Relaxed structures: amorphous SiO2/HfO2 with an oxide layer of 75% Th and 25% Zr

Each slab has the added oxide between SiO2 below and HfO2 above. Learned potentials melted, quenched and relaxed it. DFT then relaxed only its middle, for up to 12 steps.

A slab (Hf24O112Si24Th6Zr2), relaxed in r2SCAN:
168
Lattice="10.5 0 0 0 10.5 0 0 0 30" pbc="T T F"
O 3.696 0.195 5.494
O 1.957 2.213 5.532
O 0.95 10.071 5.581
O 6.264 9.827 5.694
O 7.103 7.134 5.868
O 8.821 9.131 5.877
Si 2.177 0.62 5.954
O 6.562 4.452 5.962
O 1.336 4.87 6.048
O 9.173 5.46 5.958
O 0.394 7.495 6.209
O 3.919 3.954 6.307
Si 7.304 8.705 6.322
Si 5.102 0.3 6.351
Si 2.313 3.588 6.398
Si 7.601 5.665 6.405
Si 10.387 9.056 6.365
O 5.554 1.892 6.47
Si 0.138 5.901 6.559
Si 5.445 3.518 6.765
O 2.238 0.575 7.563
O 4.855 10.169 7.835
O 2.057 3.175 7.946
O 6.982 8.707 7.936
O 10.259 9.547 7.908
O 7.612 5.646 8.027
O 0.058 5.784 8.173
O 5.776 3.847 8.354
Si 1.889 1.726 8.63
O 4.657 7.613 8.74
Si 5.565 8.991 8.7
O 0.335 1.472 9.026
Si 6.919 4.729 9.159
Si 10.296 10.442 9.236
O 8.017 3.433 9.294
O 2.565 6.006 9.358
Si 0.938 5.808 9.514
O 8.764 0.566 9.565
O 2.841 1.56 9.908
Si 3.553 7.218 9.863
Si 8.23 2.03 10.13
O 2.617 8.531 10.063
O 5.811 9.549 10.183
O 0.389 7.128 10.258
O 0.688 4.51 10.479
O 0.342 9.729 10.534
O 6.483 5.145 10.649
O 6.765 1.61 10.689
Si 1.187 8.411 10.807
Si 6.043 0.266 11.272
O 9.293 2.631 11.26
O 8.895 5.38 11.307
O 4.124 6.811 11.342
Si 3.177 1.548 11.502
Si 9.917 4.109 11.466
O 4.564 0.751 11.741
O 3.272 3.096 12.011
Si 7.416 5.495 11.992
O 1.973 0.837 12.34
O 6.65 6.912 12.364
O 1.402 8.176 12.357
O 6.96 10.155 12.436
Si 5.006 6.982 12.731
O 0.074 4.162 12.954
Th 2.387 4.677 13.154
O 7.592 4.793 13.423
O 9.415 8.094 13.526
O 4.503 5.694 13.621
O 4.981 8.32 13.583
Si 0.49 7.897 13.682
Th 7.228 8.778 14.107
O 1.075 6.452 14.204
Zr 1.54 0.583 14.268
O 1.897 2.766 14.565
O 8.307 2.46 14.687
O 1.236 8.955 14.701
Th 9.286 4.437 15.003
O 3.252 0.421 15.077
O 6.494 0.355 15.242
O 10.401 0.64 15.465
Si 7.242 1.757 15.624
O 2.752 4.904 15.551
O 6.648 6.889 15.565
Si 2.195 3.424 16.05
Th 5.255 5.174 16.03
O 6.023 2.751 16.091
O 9.563 6.321 16.071
Th 2 7.47 16.406
O 8.226 8.878 16.361
Th 4.599 0.592 16.702
O 3.484 2.777 16.809
O 0.735 3.468 16.766
O 7.567 4.754 16.84
Zr 9.523 10.351 17.007
O 7.954 1.505 17.108
O 4.056 6.75 17.055
Hf 7.987 7.006 17.12
O 3.411 9.206 17.275
O 0.438 8.844 17.383
Hf 7.241 3.25 18.191
O 5.384 4.394 18.309
O 10.152 1.137 18.482
O 6.239 6.947 18.525
O 5.791 9.735 18.482
O 5.577 1.848 18.681
O 2.304 4.293 18.681
O 1.903 7.085 18.698
Hf 4.513 8.138 18.653
O 2.386 1.623 18.797
O 9.191 3.633 18.764
O 9.252 6.541 18.761
Hf 0.611 2.984 18.855
Hf 3.908 3.116 19.093
O 8.945 9.353 19.108
Hf 0.077 8.056 19.238
Hf 5.686 0.426 20.13
O 7.251 4.173 20.082
O 3.914 9.643 20.113
Hf 9.462 0.396 20.23
Hf 2.23 5.645 20.196
Hf 5.837 5.654 20.16
Hf 2.324 0.328 20.316
Hf 9.088 5.223 20.271
O 0.722 9.622 20.35
O 0.512 4.401 20.362
O 4.128 6.963 20.407
O 7.57 1.17 20.555
O 4.032 4.453 20.552
O 0.576 1.707 20.744
O 4.076 1.661 20.734
O 7.554 6.622 20.824
O 0.512 6.847 20.804
O 2.299 0.417 22.369
O 5.804 0.417 22.369
O 9.303 0.417 22.37
O 2.307 5.668 22.369
O 5.809 5.667 22.365
O 9.304 5.666 22.368
O 2.308 2.945 22.569
O 5.81 2.946 22.566
O 9.307 2.945 22.567
O 2.307 8.196 22.563
O 5.805 8.195 22.56
O 9.307 8.195 22.563
Hf 4.056 7.084 22.849
Hf 7.556 7.083 22.848
Hf 0.556 1.833 22.855
Hf 4.059 1.835 22.853
Hf 7.557 1.833 22.855
Hf 0.557 7.084 22.85
Hf 2.308 4.419 23.955
Hf 5.81 4.422 23.953
Hf 9.307 4.419 23.955
Hf 2.305 9.671 23.953
Hf 5.805 9.668 23.952
Hf 9.305 9.669 23.953
O 0.554 0.465 24.327
O 4.053 0.466 24.325
O 7.555 0.466 24.33
O 0.558 5.714 24.323
O 4.059 5.715 24.322
O 7.556 5.718 24.326
O 0.556 3.273 24.383
O 4.06 3.275 24.38
O 7.558 3.276 24.38
O 0.556 8.524 24.375
O 4.056 8.524 24.376
O 7.554 8.525 24.372

A slab (Hf24O112Si24Th6Zr2), relaxed in r2SCAN:
168
Lattice="10.5 0 0 0 10.5 0 0 0 29" pbc="T T F"
O 8.274 3.358 5.024
O 6.327 1.685 5.105
O 5.627 4.313 5.339
O 10.084 5.055 5.433
O 4.597 10.316 5.465
O 1.891 0.118 5.564
Si 6.782 3.162 5.596
O 0.167 2.249 5.738
Si 9.652 3.538 5.88
O 1.067 7.062 5.886
O 9.02 7.674 5.905
O 9.786 10.264 5.865
Si 5.993 0.391 6.033
O 7.184 9.766 5.968
O 3.271 8.268 6.105
O 3.303 5.57 6.181
Si 10.114 6.482 6.244
Si 3.222 9.884 6.186
Si 0.534 0.724 6.268
Si 8.67 9.215 6.396
Si 4.653 4.762 6.605
Si 2.508 6.942 6.598
O 6.888 3.154 7.224
O 4.352 3.371 7.442
O 9.363 3.619 7.463
O 5.704 0.952 7.557
O 5.41 5.811 7.571
O 3.261 10.345 7.738
O 9.987 6.098 7.835
O 0.81 0.624 7.897
Si 5.638 2.513 8.03
O 8.748 9.251 8.017
O 2.224 7.022 8.19
Si 9.175 4.836 8.502
O 6.569 7.898 8.515
Si 2.168 0.381 8.787
O 7.698 5.417 8.766
Si 6.348 6.304 8.771
Si 7.593 9.026 9.131
O 1.635 9.379 9.427
O 5.803 2.376 9.63
Si 2.015 7.809 9.593
O 6.918 10.396 9.689
O 2.64 1.438 9.85
O 9.874 4.536 9.934
O 5.839 6.213 10.323
O 0.963 6.749 10.304
O 8.358 8.382 10.399
Si 6.765 1.327 10.475
O 3.27 7.844 10.634
O 8.162 2.067 10.753
Si 0.561 5.293 10.856
O 1.562 4.058 11.161
Th 2.231 2.056 11.923
Si 6.234 6.068 11.904
O 6.072 1.064 11.953
Si 8.333 8.491 11.989
O 7.031 4.681 12.114
O 2.017 9.685 12.129
O 10.212 5.492 12.221
Si 3.066 8.372 12.166
O 0.188 0.864 12.274
Th 8.827 3.522 12.285
O 9.946 8.544 12.413
O 7.293 7.306 12.477
O 7.827 9.842 12.69
Si 0.489 9.86 12.747
O 4.424 8.901 12.824
O 4.967 6.177 12.89
O 3.848 2.915 12.976
O 2.292 7.287 13.075
Si 6.911 0.556 13.264
O 7.832 1.792 13.839
O 10.179 2.932 14.077
Th 0.427 6.755 14.155
O 0.635 9.601 14.339
O 9.012 5.544 14.501
O 6.116 10.432 14.527
Th 4.153 4.317 14.616
O 1.667 4.741 14.576
Th 5.311 7.91 14.593
O 1.954 2.197 15.093
Si 0.88 3.417 15.088
O 5.959 5.509 15.126
Zr 8.814 2.192 15.749
O 3.609 7.044 15.754
O 3.852 9.904 15.863
Hf 7.771 5.625 15.956
Th 1.718 0.071 16.082
O 4.523 2.344 16.152
O 0.14 7.407 16.216
O 7.075 7.61 16.172
Zr 5.413 0.535 16.419
O 10.493 3.58 16.438
O 7.622 3.653 16.376
O 10.234 1.124 16.796
O 7.367 1.208 16.82
O 3.64 4.781 16.851
Si 3.621 6.39 17.242
O 8.554 6.107 17.833
O 5.877 9.466 17.883
Hf 3.729 3.015 18.044
O 5.045 6.7 18.047
O 1.436 9.282 17.952
O 2.221 6.637 18.071
Hf 0.193 7.662 18.124
O 2.26 1.33 18.24
Hf 7.085 7.759 18.235
O 1.872 3.877 18.286
O 5.557 3.992 18.26
O 8.914 8.801 18.257
Hf 0.343 2.607 18.381
Hf 7.024 2.643 18.395
O 5.101 1.423 18.498
O 8.935 3.309 18.499
O 0.01 0.985 19.615
O 7.402 1.008 19.617
O 0.089 6.239 19.585
Hf 1.79 10.297 19.648
Hf 8.849 5.036 19.665
Hf 8.942 10.191 19.745
Hf 5.565 10.326 19.677
Hf 1.951 5.27 19.767
Hf 5.326 5.333 19.796
O 7.099 6.363 19.8
O 3.675 9.628 20.032
O 3.703 3.679 20.075
O 7.117 8.994 20.148
O 0.198 3.782 20.195
O 7.148 3.797 20.204
O 3.626 6.236 20.231
O 0.219 8.982 20.182
O 1.916 4.926 21.825
O 5.417 4.93 21.826
O 8.908 4.931 21.827
O 1.915 10.175 21.82
O 5.417 10.179 21.821
O 8.907 10.179 21.821
O 1.919 2.4 22.015
O 5.42 2.402 22.021
O 8.918 2.403 22.019
O 1.918 7.649 22.017
O 5.418 7.651 22.021
O 8.917 7.652 22.019
Hf 0.169 3.515 22.307
Hf 3.669 3.515 22.307
Hf 7.168 3.52 22.31
Hf 0.169 8.763 22.303
Hf 3.67 8.764 22.304
Hf 7.168 8.769 22.307
Hf 1.919 0.928 23.403
Hf 5.419 0.929 23.407
Hf 8.917 0.93 23.405
Hf 1.918 6.178 23.407
Hf 5.419 6.179 23.411
Hf 8.917 6.18 23.41
O 0.17 2.075 23.832
O 3.668 2.074 23.833
O 7.169 2.077 23.833
O 0.167 4.884 23.778
O 3.668 4.884 23.78
O 7.166 4.886 23.788
O 0.169 7.326 23.833
O 3.668 7.326 23.834
O 7.17 7.328 23.835
O 0.166 10.134 23.773
O 3.668 10.133 23.775
O 7.167 10.135 23.783

A slab (Hf24O112Si24Th6Zr2), relaxed in r2SCAN:
168
Lattice="10.5 0 0 0 10.5 0 0 0 30" pbc="T T F"
O 10.432 10.447 5.248
O 2.629 0.649 5.349
O 0.204 5.222 5.346
O 7.85 9.579 5.372
O 0.784 2.546 5.527
O 2.8 4.302 5.466
O 8.093 5.905 5.537
O 5.471 4.987 5.578
O 6.049 7.687 5.731
O 9.876 7.841 5.7
O 5.212 10.276 5.745
Si 1.084 0.961 5.83
Si 1.238 4.073 5.927
Si 9.383 9.387 5.941
Si 6.55 6.152 6.044
Si 9.622 6.257 6.047
O 4.524 2.376 6.061
Si 6.425 9.243 6.129
Si 4.026 0.804 6.218
Si 4.257 4.004 6.161
O 1.032 0.646 7.417
O 1.184 4.244 7.539
O 9.28 9.691 7.546
O 6.723 6.075 7.639
O 4.113 4.438 7.718
O 9.85 6.064 7.665
O 6.734 9.429 7.731
O 3.598 0.367 7.751
Si 2.177 0.593 8.54
Si 8.024 10.09 8.495
O 7.815 1.216 8.585
Si 0.467 5.274 8.559
O 7.879 3.961 8.742
O 5.628 2.714 8.865
Si 7.192 5.426 9.003
Si 4.755 4.095 9.146
Si 7.216 2.565 9.256
O 1.344 6.438 9.333
O 2.253 1.964 9.373
O 1.903 9.912 9.602
O 5.801 5.143 9.798
O 8.088 6.468 9.801
O 8.321 9.252 9.816
O 10.379 4.467 9.856
O 3.521 4.065 10.185
Si 8.484 7.832 10.559
Si 2.845 2.693 10.672
O 7.57 2.517 10.865
Si 0.993 6.871 10.869
O 10.019 7.578 11.018
Si 2.119 9.556 11.171
O 2.073 7.968 11.344
O 4.056 1.933 11.433
O 6.164 0.393 11.481
O 3.624 9.927 11.631
O 8.942 0.544 11.779
O 1.737 2.834 11.813
O 7.434 7.992 11.75
Si 7.479 1.26 11.943
O 1.152 5.739 12.04
O 0.951 10.282 12.04
Si 4.662 0.568 12.088
Th 10.141 3.845 12.08
Si 10.14 0.296 12.879
Si 6.606 7.966 13.099
O 5.227 7.169 13.256
O 7.324 1.759 13.444
O 10.491 1.749 13.553
O 4.518 0.87 13.668
O 6.341 9.406 13.819
O 9.106 4.406 13.862
O 1.133 4.098 13.986
Zr 2.115 5.895 14.009
Th 2.508 2.148 14.068
O 9.591 9.859 14.089
O 7.558 7.218 14.207
O 0.477 7.186 14.498
O 3.624 4.45 14.647
O 1.706 0.236 14.744
O 3.077 7.473 14.876
Hf 9.139 7.969 15.138
Th 6.439 0.725 15.213
Th 5.226 7.467 15.523
O 5.173 2.613 15.683
Th 10.162 4.189 15.769
Zr 0.176 0.511 15.923
Si 4.583 4.092 15.964
O 1.434 2.433 16.088
O 1.629 5.66 16.129
O 5.624 5.32 16.195
Hf 1.554 7.849 16.242
O 7.656 9.099 16.222
O 9.064 6.261 16.333
O 8.758 1.692 16.378
O 10.379 9.046 16.418
O 4.883 9.594 16.376
O 2.316 9.48 17.021
O 3.61 3.969 17.334
Si 3.755 9.852 17.508
O 3.628 7.141 17.586
O 6.427 0.7 17.921
O 0.849 0.9 17.947
O 3.793 0.939 17.85
O 9.077 3.907 17.911
O 6.195 7.586 18.022
Hf 2.32 2.321 18.127
Th 7.691 5.785 18.103
O 0.991 7.146 18.064
O 6.534 3.787 18.219
O 1.119 3.998 18.162
Hf 2.396 5.615 18.169
Hf 7.428 9.331 18.193
Hf 7.913 2.167 18.331
O 8.809 0.174 18.739
O 8.739 7.942 18.8
O 4.156 9.328 19.036
Hf 4.817 7.356 19.442
O 3.902 5.539 19.576
Hf 10.462 0.598 19.69
Hf 5.165 0.779 19.663
O 3.878 2.466 19.73
Hf 10.296 4.012 19.687
Hf 10.41 7.4 19.669
Hf 5.238 3.93 19.768
O 9.226 2.31 19.893
O 9.194 5.676 19.864
O 1.288 2.235 20.061
O 6.486 2.167 20.089
O 1.241 5.723 20.073
O 6.473 9.545 20.114
O 6.382 5.843 20.161
O 0.752 9.242 20.169
O 5.025 7.705 21.515
O 10.469 0.525 21.823
O 0.014 4.019 21.772
O 5.202 4.169 21.782
O 10.434 7.438 21.808
O 2.446 7.549 21.847
O 5.258 0.584 21.904
O 2.524 4.087 21.906
O 2.464 0.431 21.992
Hf 1.624 2.295 22.134
Hf 6.45 9.244 22.14
O 7.719 3.788 22.196
Hf 1.417 5.75 22.152
Hf 1.335 9.246 22.216
Hf 6.66 5.614 22.323
O 7.695 7.64 22.367
O 7.769 0.156 22.792
Hf 6.571 2.093 23.282
Hf 3.934 7.522 23.261
Hf 9.298 3.973 23.38
Hf 4.053 4.223 23.415
Hf 9.356 7.315 23.418
Hf 3.986 0.336 23.514
Hf 9.531 0.636 23.513
O 3.21 2.3 23.584
O 0.294 2.299 23.659
O 0.103 5.725 23.722
O 5.282 6.052 23.697
O 5.229 9.059 23.709
O 8.164 5.666 23.841
O 2.79 5.84 23.75
O 2.679 9.183 23.823
O 10.202 9.21 23.866
O 8.381 2.245 24.222
O 5.742 3.579 24.201
O 5.511 1.026 24.521

A slab (Hf24O112Si24Th6Zr2), relaxed in r2SCAN:
168
Lattice="10.5 0 0 0 10.5 0 0 0 30" pbc="T T F"
O 8.019 7.15 5.462
O 6.321 9.27 5.567
O 5.318 6.712 5.713
O 8.17 0.663 5.917
O 4.869 4.063 5.854
Si 6.573 7.713 6.04
O 5.598 1.404 6.089
O 0.346 6.641 6.109
O 3.066 2.214 6.267
Si 6.651 0.181 6.354
O 2.818 5.676 6.36
O 0.367 1.914 6.505
Si 4.449 5.534 6.454
Si 9.285 6.987 6.5
Si 4.62 2.615 6.587
O 8.524 3.012 6.686
Si 9.27 1.555 6.782
O 1.88 10.378 6.832
Si 1.857 1.486 7.064
Si 1.638 6.504 7.111
O 9.398 8.479 7.152
O 8.886 5.684 7.382
O 2.342 7.92 7.43
O 6.735 7.722 7.659
Si 8.494 4.187 7.799
O 4.791 5.529 8.049
O 6.513 10.289 7.952
O 9.37 0.597 8.105
Si 1.972 9.331 8.065
O 4.869 2.918 8.188
Si 9.541 9.507 8.408
O 7.057 4.287 8.499
O 1.124 5.967 8.577
O 2.27 1.735 8.652
O 9.59 3.572 8.827
Si 5.484 4.293 8.844
Si 6.81 8.898 8.769
O 0.569 9.319 8.902
O 3.149 9.835 9.057
O 8.317 9.062 9.409
O 2.975 4.277 9.475
O 3.328 7.062 9.709
Si 2.867 2.683 9.83
Si 2.281 5.784 9.79
O 5.758 8.435 9.884
Si 9.261 3.132 10.434
Si 3.179 0.015 10.536
O 3.86 1.511 10.474
O 5.436 4.212 10.46
Si 4.386 7.927 10.604
O 9.986 1.664 10.721
O 7.685 2.922 10.803
O 1.788 2.82 11.074
O 1.69 0.189 11.189
O 1.728 5.791 11.281
O 3.911 9.323 11.343
O 9.894 4.175 11.476
Si 0.864 1.522 11.556
Si 6.44 3.607 11.63
O 4.73 6.893 11.778
O 5.573 2.529 12.502
O 6.971 4.739 12.649
Th 1.029 4.452 12.893
O 0.767 1.858 13.114
Si 4.614 7.045 13.375
O 6.086 7.579 13.827
O 3.398 8.004 13.8
O 6.779 0.848 14.03
Si 5.603 2.003 14.067
O 4.531 5.595 14.071
Th 7.515 9.29 14.175
O 10.188 3.748 14.539
Zr 6.802 5.405 14.54
O 4.385 1.106 14.736
O 2.353 3.765 14.735
O 8.398 6.947 14.814
O 5.595 3.372 14.986
O 0.465 7.539 14.987
O 1.647 10.287 15.247
Zr 2.278 8.392 15.35
Th 1.204 1.846 15.401
O 8.933 10.315 15.492
O 7.916 4.23 15.688
Si 9.687 7.026 15.839
Si 9.469 4.107 15.944
Th 3.93 4.675 16.168
O 5.859 5.915 16.315
O 6.629 9.061 16.284
O 10.032 5.548 16.452
O 2.796 6.686 16.481
Hf 4.421 0.553 16.674
O 3.565 9.271 16.846
O 3.038 2.079 16.919
O 9.966 2.847 16.877
O 9.27 7.996 17.087
O 6.388 1.071 17.249
Hf 8.001 10.229 17.189
Th 6.431 7.267 18.056
O 4.707 3.453 18.577
O 4.526 6.028 18.601
O 8.609 0.96 18.688
O 1.259 3.695 18.722
Th 2.862 7.659 18.694
O 0.909 8.954 18.674
O 4.366 0.899 18.785
O 1.101 1.175 18.809
O 8.032 3.437 18.829
O 8.252 6.205 18.807
O 0.939 6.378 18.876
Hf 6.359 2.343 19.01
Hf 9.994 2.564 18.979
O 7.875 9.004 18.951
Hf 2.824 2.384 19.084
Hf 9.846 7.619 19.139
O 5.071 8.7 19.26
Hf 1.176 5.023 20.339
Hf 4.662 4.958 20.337
Hf 1.085 10.254 20.273
Hf 8.065 4.934 20.36
Hf 4.477 10.209 20.38
Hf 8.346 10.366 20.4
O 2.955 3.817 20.54
O 9.912 3.889 20.494
O 2.78 9.152 20.48
O 6.42 0.857 20.581
O 6.298 3.695 20.603
O 9.869 9.082 20.637
O 6.361 6.274 20.73
O 2.841 1.143 20.795
O 9.893 1.182 20.801
O 2.898 6.337 20.767
O 9.815 6.381 20.846
O 1.12 5.207 22.462
O 4.616 5.208 22.464
O 8.125 5.211 22.464
O 1.116 10.458 22.456
O 4.625 10.459 22.457
O 8.12 10.46 22.457
O 1.124 2.486 22.645
O 4.619 2.487 22.65
O 8.121 2.486 22.65
O 1.121 7.732 22.654
O 4.62 7.735 22.652
O 8.119 7.735 22.652
Hf 2.87 1.369 22.936
Hf 6.37 1.369 22.938
Hf 9.872 1.367 22.937
Hf 2.87 6.616 22.947
Hf 6.369 6.619 22.944
Hf 9.87 6.616 22.947
Hf 1.123 3.951 24.043
Hf 4.62 3.952 24.045
Hf 8.123 3.952 24.043
Hf 1.12 9.202 24.041
Hf 4.621 9.203 24.041
Hf 8.12 9.206 24.042
O 2.866 5.242 24.42
O 6.371 5.245 24.415
O 9.875 5.244 24.421
O 2.868 10.493 24.404
O 6.372 10.498 24.413
O 9.87 10.496 24.412
O 2.87 2.799 24.47
O 6.37 2.805 24.466
O 9.874 2.802 24.463
O 2.873 8.053 24.473
O 6.369 8.056 24.47
O 9.868 8.055 24.47

A slab (Hf24O112Si24Th6Zr2), relaxed in r2SCAN:
168
Lattice="10.5 0 0 0 10.5 0 0 0 29" pbc="T T F"
O 5.676 0.878 5.098
O 5.989 3.707 5.23
O 4.788 8.552 5.313
O 7.83 5.786 5.505
O 5.156 6.067 5.86
Si 5.198 10.013 5.917
Si 5.959 2.256 5.98
Si 6.423 5.077 6.006
O -0.001 6.681 5.952
O 2.629 6.923 5.992
Si 4.192 7.309 6.22
O 2.158 2.069 6.374
O 1.403 4.589 6.369
Si 8.938 6.659 6.36
O 8.448 8.192 6.353
O 8.978 0.225 6.588
O 7.445 2.252 6.603
O 3.774 10.405 6.586
Si 1.363 6.176 6.692
O 10.113 2.678 6.896
O 6.44 9.789 6.938
O 4.737 2.256 7.08
Si 1.163 3.161 7.056
Si 8.029 9.513 7.146
Si 3.377 1.341 7.17
Si 8.837 1.728 7.2
O 6.666 4.734 7.6
O 4.245 7.67 7.817
O 8.926 6.031 7.87
O 1.363 6.406 8.32
O 6.693 7.176 8.441
O 1.645 3.34 8.611
Si 7.486 5.762 8.554
O 2.813 1.052 8.667
O 8.643 1.626 8.808
O 8.263 9.516 8.756
Si 5.213 7.354 9.058
Si 8.96 0.206 9.625
Si 2.451 2.368 9.57
O 4.775 5.867 9.659
Si 1.227 6.44 9.93
O 10.462 10.158 9.934
O 7.747 5.187 10.023
O 3.75 3.249 10.073
O 5.057 8.452 10.229
O 10.286 5.895 10.395
O 1.383 7.965 10.461
Si 3.869 4.882 10.593
O 2.373 5.505 10.611
O 1.412 1.998 10.713
O 8.351 0.503 11.09
Si 8.903 5.537 11.127
Si 0.599 9.207 11.138
O 5.194 0.43 11.268
Si 5.392 9.341 11.562
O 1.677 10.174 11.922
O 9.139 4.203 12.008
O 4.547 4.545 12.005
Si 1.446 1.26 12.14
O 8.341 6.66 12.102
O 6.881 8.958 12.072
O 9.968 8.777 12.193
Th 5.218 2.367 12.321
Si 8.821 0.903 12.565
O 10.391 1.433 12.734
O 2.67 2.018 12.902
O 7.801 2.182 12.875
O 4.454 9 12.892
Zr 8.293 8.249 13.249
Si 8.339 3.696 13.317
O 6.995 4.483 13.68
O 8.625 10.41 13.822
O 5.818 0.348 14.176
Si 5.149 9.353 14.331
O 4.86 2.789 14.385
O 9.403 3.491 14.515
O 2.207 8.085 14.573
O 1.675 5.319 14.734
O 6.224 8.169 14.694
O 8.462 6.75 14.914
Th 2.524 3.157 14.995
O 1.627 1.046 15.119
Th 6.371 5.871 15.403
Si 2.257 6.696 15.396
Th 9.739 1.23 15.629
Hf 1.93 9.693 15.728
O 4.194 9.714 15.666
Zr 5.51 1.436 15.902
O 10.487 9.723 15.932
O 3.789 6.468 15.969
Th 9.878 5.285 16.059
O 7.42 1.871 16.341
O 0.662 3.157 16.405
O 7.747 4.588 16.532
O 1.029 6.978 16.504
O 3.983 2.724 16.556
O 6.299 6.664 17.709
O 2.177 9.434 17.761
O 5.314 1.129 17.927
O 9.595 1.56 17.939
Th 4.304 8 17.912
O 9.376 6.733 18.033
Hf 7.787 2.967 18.126
O 9.568 4.105 18.213
O 6.214 9.252 18.157
O 2.365 1.55 18.26
O 5.897 3.788 18.3
O 2.432 4.139 18.32
O 9.377 9.257 18.333
Hf 0.615 7.947 18.431
O 2.43 7.032 18.512
Hf 4.067 2.72 18.62
Hf 0.768 2.801 18.554
Hf 7.755 8.012 18.613
O 7.58 1.342 19.482
Hf 2.392 0.125 19.701
Hf 5.859 0.149 19.662
Hf 9.359 0.243 19.679
Hf 5.999 5.301 19.691
O 4.441 6.515 19.697
Hf 9.431 5.419 19.777
Hf 2.51 5.507 19.775
O 4.123 9.309 19.948
O 0.594 1.299 19.991
O 0.583 6.567 19.954
O 7.663 6.576 20.007
O 4.148 1.33 20.121
O 7.77 4.016 20.087
O 0.792 9.253 20.104
O 0.668 4.051 20.208
O 4.199 4.084 20.22
O 7.665 9.336 20.226
O 2.438 5.182 21.831
O 5.935 5.185 21.831
O 9.428 5.186 21.831
O 2.436 10.432 21.832
O 5.936 10.436 21.832
O 9.429 10.437 21.833
O 2.441 2.657 22.023
O 5.941 2.659 22.029
O 9.441 2.661 22.029
O 2.442 7.907 22.024
O 5.942 7.91 22.029
O 9.44 7.911 22.029
Hf 0.691 3.773 22.315
Hf 4.191 3.774 22.315
Hf 7.689 3.776 22.318
Hf 0.691 9.023 22.316
Hf 4.192 9.024 22.317
Hf 7.69 9.027 22.32
Hf 2.441 1.187 23.415
Hf 5.941 1.189 23.418
Hf 9.44 1.19 23.418
Hf 2.441 6.436 23.414
Hf 5.941 6.437 23.417
Hf 9.44 6.44 23.417
O 0.693 2.335 23.842
O 4.189 2.336 23.842
O 7.692 2.339 23.844
O 0.688 5.144 23.783
O 4.19 5.143 23.787
O 7.686 5.146 23.79
O 0.693 7.585 23.841
O 4.19 7.585 23.843
O 7.692 7.588 23.844
O 0.688 10.394 23.785
O 4.191 10.394 23.788
O 7.686 10.397 23.793
